Relaxed structures: Cmcm NiB(010) on P21/c SrBiO3(010)

6 cells of NiB(010) on 1 of SrBiO3(010), with [001] along [100]; the film is strained by +0.3% and −2.8% in the plane and +1.4% along its normal. The learned potential PET-MAD placed the film on the substrate, for up to three pairs of terminations. DFT then relaxed up to 6 Å on each side of the interface, with the rest of the substrate held and the rest of the film rigid, and the same atoms of each slab alone.

The interface (36 B, 16 Bi, 36 Ni, 48 O and 16 Sr atoms), relaxed in r2SCAN+rVV10:
152
Lattice="5.9366 0 0 0 8.4787 0 0 0 48" pbc="T T F"
O 4.599 4.269 6.642
O 1.898 3.98 6.93
Sr 3.134 6.045 7.429
Bi 0.159 0.109 7.876
Bi 0.197 4.249 7.922
Sr 3.337 2.408 7.978
O 0.584 6.333 8.121
O 4.066 8.331 8.179
O 5.718 2.246 8.45
O 4.115 4.814 9.287
O 0.832 0.131 9.882
O 1.094 4.112 9.908
O 3.363 2.263 10.582
Sr 5.891 6.328 10.641
Bi 2.847 0.009 10.908
Bi 2.949 4.298 10.938
Sr 5.91 2.176 11.084
O 2.368 6.308 11.266
O 4.687 4.677 12.076
O 4.83 7.989 12.211
O 1.862 3.75 12.662
O 1.718 0.437 12.796
O 5.32 2.019 13.711
Sr 3.046 6.366 13.656
Bi 0 0 13.966
Bi 0 4.239 13.966
O 0.617 6.46 14.222
Sr 2.891 2.113 14.276
O 4.218 8.042 15.137
O 4.075 4.729 15.271
O 1.107 0.489 15.722
O 1.25 3.802 15.856
Sr 5.859 6.352 16.717
O 3.585 2.22 16.771
Bi 2.968 0 17.027
Bi 2.968 4.239 17.027
Sr 0.078 2.127 17.337
O 2.352 6.259 17.282
O 4.687 4.677 18.197
O 4.83 7.989 18.331
O 1.862 3.75 18.782
O 1.718 0.437 18.916
O 5.32 2.019 19.832
Sr 3.046 6.366 19.777
Bi 0 0 20.087
Bi 0 4.239 20.087
O 0.617 6.46 20.342
Sr 2.891 2.113 20.397
O 4.218 8.042 21.257
O 4.075 4.729 21.392
O 1.107 0.489 21.843
O 1.25 3.802 21.977
Sr 5.859 6.352 22.837
O 3.585 2.22 22.892
Bi 2.968 0 23.147
Bi 2.968 4.239 23.147
O 2.352 6.259 23.403
Sr 0.078 2.127 23.457
O 4.687 4.677 24.318
O 4.83 7.989 24.452
O 1.862 3.75 24.903
O 1.718 0.437 25.037
Sr 3.095 6.387 25.905
O 5.407 2.073 26.168
Bi 0.011 4.298 26.231
Bi 0.024 8.431 26.222
Sr 2.959 2.092 26.392
O 0.731 6.383 26.535
O 4.107 4.856 27.628
O 4.179 7.966 27.642
O 1.172 0.321 28.105
O 1.067 4.026 28.357
O 3.466 2.206 28.752
Sr 5.889 6.422 28.965
Sr 5.843 2.072 29.154
Bi 2.91 0.031 29.299
Bi 2.926 4.267 29.34
O 2.211 6.419 29.914
O 4.564 7.469 30.937
O 0.9 0.294 31
Ni 2.301 6.325 31.902
Ni 2.594 1.183 32.058
Ni 5.462 1.201 32.15
Ni 2.622 3.756 32.098
Ni 5.612 6.344 32.137
Ni 5.432 3.772 32.154
B 4.13 7.95 32.165
B 1.06 8.068 32.192
B 4.029 2.407 32.647
B 1.06 2.515 32.644
B 1.042 5.004 32.621
B 4.016 5.16 32.635
B 2.577 7.976 33.239
B 5.544 8.016 33.464
B 2.534 5.198 33.616
B 2.53 2.384 33.667
B 5.528 2.393 33.704
B 5.511 5.162 33.694
Ni 1.113 0.888 34.129
Ni 3.994 6.688 34.066
Ni 4.024 0.893 34.156
Ni 1.104 6.648 34.151
Ni 1.063 3.792 34.304
Ni 4.028 3.775 34.279
Ni 5.528 8.01 35.643
Ni 2.55 2.333 35.719
Ni 5.526 2.33 35.73
Ni 2.572 5.234 35.706
Ni 5.506 5.236 35.722
Ni 2.564 8.009 35.678
B 1.072 0.92 36.264
B 4.039 0.921 36.26
B 1.073 3.788 36.319
B 4.035 3.779 36.308
B 1.073 6.628 36.257
B 4.037 6.64 36.265
B 2.555 0.953 37.292
B 5.523 0.953 37.292
B 2.555 3.779 37.292
B 5.523 3.779 37.292
B 2.555 6.605 37.292
B 5.523 6.605 37.292
Ni 1.07 2.367 37.867
Ni 4.039 2.367 37.867
Ni 1.07 5.193 37.867
Ni 4.038 5.193 37.867
Ni 1.07 8.019 37.867
Ni 4.038 8.019 37.867
Ni 2.555 0.955 39.367
Ni 5.523 0.955 39.367
Ni 2.555 3.781 39.367
Ni 5.523 3.781 39.367
Ni 2.555 6.607 39.367
Ni 5.523 6.607 39.367
B 1.07 2.368 39.984
B 4.038 2.368 39.984
B 1.07 5.194 39.984
B 4.038 5.194 39.984
B 1.07 8.02 39.984
B 4.038 8.02 39.984
B 2.554 2.367 41.02
B 5.522 2.367 41.02
B 2.554 5.193 41.02
B 5.522 5.193 41.02
B 2.554 8.02 41.02
B 5.522 8.02 41.02
Ni 1.07 0.955 41.454
Ni 4.038 0.955 41.454
Ni 1.07 3.781 41.454
Ni 4.038 3.781 41.454
Ni 1.07 6.608 41.454
Ni 4.038 6.608 41.454

The strained slab of Cmcm NiB(010) alone (36 B and 36 Ni atoms), relaxed in r2SCAN+rVV10:
72
Lattice="5.9366 0 0 0 8.4787 0 0 0 22.4" pbc="T T F"
Ni 2.575 0.978 6.531
Ni 5.543 0.978 6.531
Ni 2.575 3.804 6.531
Ni 5.543 3.804 6.531
Ni 2.575 6.631 6.531
Ni 5.543 6.631 6.531
B 1.091 2.391 6.953
B 4.059 2.391 6.953
B 1.091 5.218 6.953
B 4.059 5.218 6.953
B 1.091 8.044 6.953
B 4.059 8.044 6.953
B 2.575 2.391 7.988
B 5.543 2.391 7.988
B 2.575 5.218 7.988
B 5.543 5.218 7.988
B 2.575 8.044 7.988
B 5.543 8.044 7.988
Ni 1.091 0.978 8.619
Ni 4.059 0.978 8.619
Ni 1.091 3.804 8.619
Ni 4.059 3.804 8.619
Ni 1.091 6.631 8.619
Ni 4.059 6.631 8.619
Ni 2.575 2.391 10.11
Ni 5.544 2.391 10.11
Ni 2.575 5.218 10.11
Ni 5.544 5.218 10.11
Ni 2.575 8.044 10.11
Ni 5.543 8.044 10.11
B 1.091 0.978 10.692
B 4.059 0.978 10.692
B 1.091 3.804 10.692
B 4.059 3.804 10.692
B 1.091 6.631 10.692
B 4.059 6.631 10.692
B 2.575 0.978 11.702
B 5.543 0.978 11.702
B 2.575 3.804 11.702
B 5.543 3.804 11.702
B 2.575 6.63 11.702
B 5.543 6.63 11.702
Ni 1.091 2.392 12.277
Ni 4.059 2.392 12.277
Ni 1.091 5.218 12.277
Ni 4.059 5.218 12.277
Ni 1.091 8.044 12.277
Ni 4.059 8.044 12.277
Ni 2.575 0.98 13.777
Ni 5.544 0.98 13.777
Ni 2.575 3.806 13.777
Ni 5.544 3.806 13.777
Ni 2.575 6.632 13.777
Ni 5.544 6.632 13.777
B 1.09 2.393 14.394
B 4.059 2.393 14.394
B 1.09 5.219 14.394
B 4.059 5.219 14.394
B 1.09 8.045 14.394
B 4.059 8.045 14.394
B 2.574 2.392 15.43
B 5.542 2.392 15.43
B 2.574 5.218 15.43
B 5.542 5.218 15.43
B 2.574 8.045 15.43
B 5.542 8.045 15.43
Ni 1.09 0.98 15.864
Ni 4.059 0.98 15.864
Ni 1.09 3.806 15.864
Ni 4.059 3.806 15.864
Ni 1.09 6.633 15.864
Ni 4.059 6.633 15.864

The interface (36 B, 16 Bi, 36 Ni, 48 O and 16 Sr atoms), relaxed in r2SCAN+rVV10:
152
Lattice="5.9366 0 0 0 8.4787 0 0 0 48" pbc="T T F"
O 2.196 4.132 6.822
O 2.017 0.178 6.896
O 5.594 2.022 7.48
Sr 3.011 6.359 7.493
Bi 0.302 4.194 7.569
Bi 0.252 0.072 7.877
Sr 3.162 2.161 7.868
O 0.532 6.455 7.936
O 4.297 8.163 8.723
O 4.075 4.813 9.112
O 1.095 3.921 9.586
O 0.988 0.391 9.758
Sr 5.824 6.309 10.435
O 3.486 2.247 10.459
Bi 2.941 4.277 10.737
Bi 2.954 0.021 10.783
O 2.315 6.28 11.044
Sr 0.01 2.209 11.08
O 4.687 4.677 11.925
O 4.83 7.989 12.059
O 1.862 3.75 12.51
O 1.718 0.437 12.644
Sr 3.046 6.366 13.505
O 5.32 2.019 13.559
Bi 0 0 13.815
Bi 0 4.239 13.815
Sr 2.891 2.113 14.125
O 0.617 6.46 14.07
O 4.218 8.042 14.985
O 4.075 4.729 15.119
O 1.107 0.489 15.57
O 1.25 3.802 15.704
O 3.585 2.22 16.62
Sr 5.859 6.352 16.565
Bi 2.968 0 16.875
Bi 2.968 4.239 16.875
O 2.352 6.259 17.13
Sr 0.078 2.127 17.185
O 4.687 4.677 18.045
O 4.83 7.989 18.18
O 1.862 3.75 18.631
O 1.718 0.437 18.765
Sr 3.046 6.366 19.625
O 5.32 2.019 19.68
Bi 0 0 19.935
Bi 0 4.239 19.935
Sr 2.891 2.113 20.245
O 0.617 6.46 20.191
O 4.218 8.042 21.106
O 4.075 4.729 21.24
O 1.107 0.489 21.691
O 1.25 3.802 21.825
O 3.585 2.22 22.74
Sr 5.859 6.352 22.686
Bi 2.968 0 22.996
Bi 2.968 4.239 22.996
Sr 0.078 2.127 23.306
O 2.352 6.259 23.251
O 4.687 4.677 24.166
O 4.83 7.989 24.3
O 1.862 3.75 24.751
O 1.718 0.437 24.885
Sr 3.091 6.317 25.761
O 5.377 1.999 25.869
Bi 0.044 4.254 26.079
Bi 0.03 8.459 26.05
Sr 2.907 2.092 26.299
O 0.645 6.441 26.273
O 4.199 7.976 27.28
O 4.19 4.844 27.541
O 1.264 0.412 27.712
O 1.388 3.883 27.812
O 3.712 2.104 28.609
Sr 0.114 6.386 28.774
Bi 3.186 0.072 29.147
Sr 0.124 2.146 29.059
Bi 3.091 4.187 29.23
O 2.408 6.249 29.788
O 5.214 8.425 29.91
O 5.188 4.553 30.267
Ni 5.218 0.367 31.742
Ni 2.261 6.169 31.719
Ni 5.21 3.323 31.82
Ni 5.182 5.95 31.833
Ni 2.231 0.462 31.88
Ni 2.254 3.242 31.868
B 3.731 1.845 32.304
B 0.739 1.86 32.283
B 0.75 7.466 32.342
B 0.767 4.66 32.418
B 3.712 7.497 32.365
B 3.696 4.65 32.451
B 5.207 1.841 33.282
B 2.224 4.695 33.347
B 2.226 7.502 33.347
B 5.203 7.451 33.308
B 2.23 1.836 33.364
B 5.206 4.649 33.419
Ni 0.716 0.427 33.934
Ni 3.747 0.431 33.939
Ni 0.747 3.229 33.983
Ni 3.713 3.224 33.984
Ni 0.76 6.086 33.971
Ni 3.696 6.09 33.969
Ni 2.228 1.819 35.461
Ni 5.199 1.827 35.464
Ni 2.232 4.663 35.468
Ni 5.193 4.663 35.47
Ni 2.229 7.505 35.461
Ni 5.197 7.487 35.46
B 0.741 0.424 36.045
B 3.717 0.424 36.048
B 0.746 3.242 36.053
B 3.712 3.24 36.055
B 0.748 6.08 36.054
B 3.71 6.081 36.054
B 2.229 0.422 37.062
B 5.197 0.422 37.062
B 2.229 3.248 37.062
B 5.197 3.248 37.062
B 2.229 6.074 37.062
B 5.197 6.074 37.062
Ni 0.744 1.836 37.637
Ni 3.712 1.836 37.637
Ni 0.744 4.662 37.637
Ni 3.712 4.662 37.637
Ni 0.744 7.488 37.637
Ni 3.712 7.488 37.637
Ni 2.229 0.424 39.137
Ni 5.197 0.424 39.137
Ni 2.229 3.25 39.137
Ni 5.197 3.25 39.137
Ni 2.229 6.076 39.137
Ni 5.197 6.076 39.137
B 0.744 1.837 39.754
B 3.712 1.837 39.754
B 0.744 4.663 39.754
B 3.712 4.663 39.754
B 0.744 7.489 39.754
B 3.712 7.489 39.754
B 2.228 1.836 40.79
B 5.196 1.836 40.79
B 2.228 4.663 40.79
B 5.196 4.663 40.79
B 2.228 7.489 40.79
B 5.196 7.489 40.79
Ni 0.744 0.424 41.224
Ni 3.712 0.424 41.224
Ni 0.744 3.25 41.224
Ni 3.712 3.25 41.224
Ni 0.744 6.077 41.224
Ni 3.712 6.077 41.224
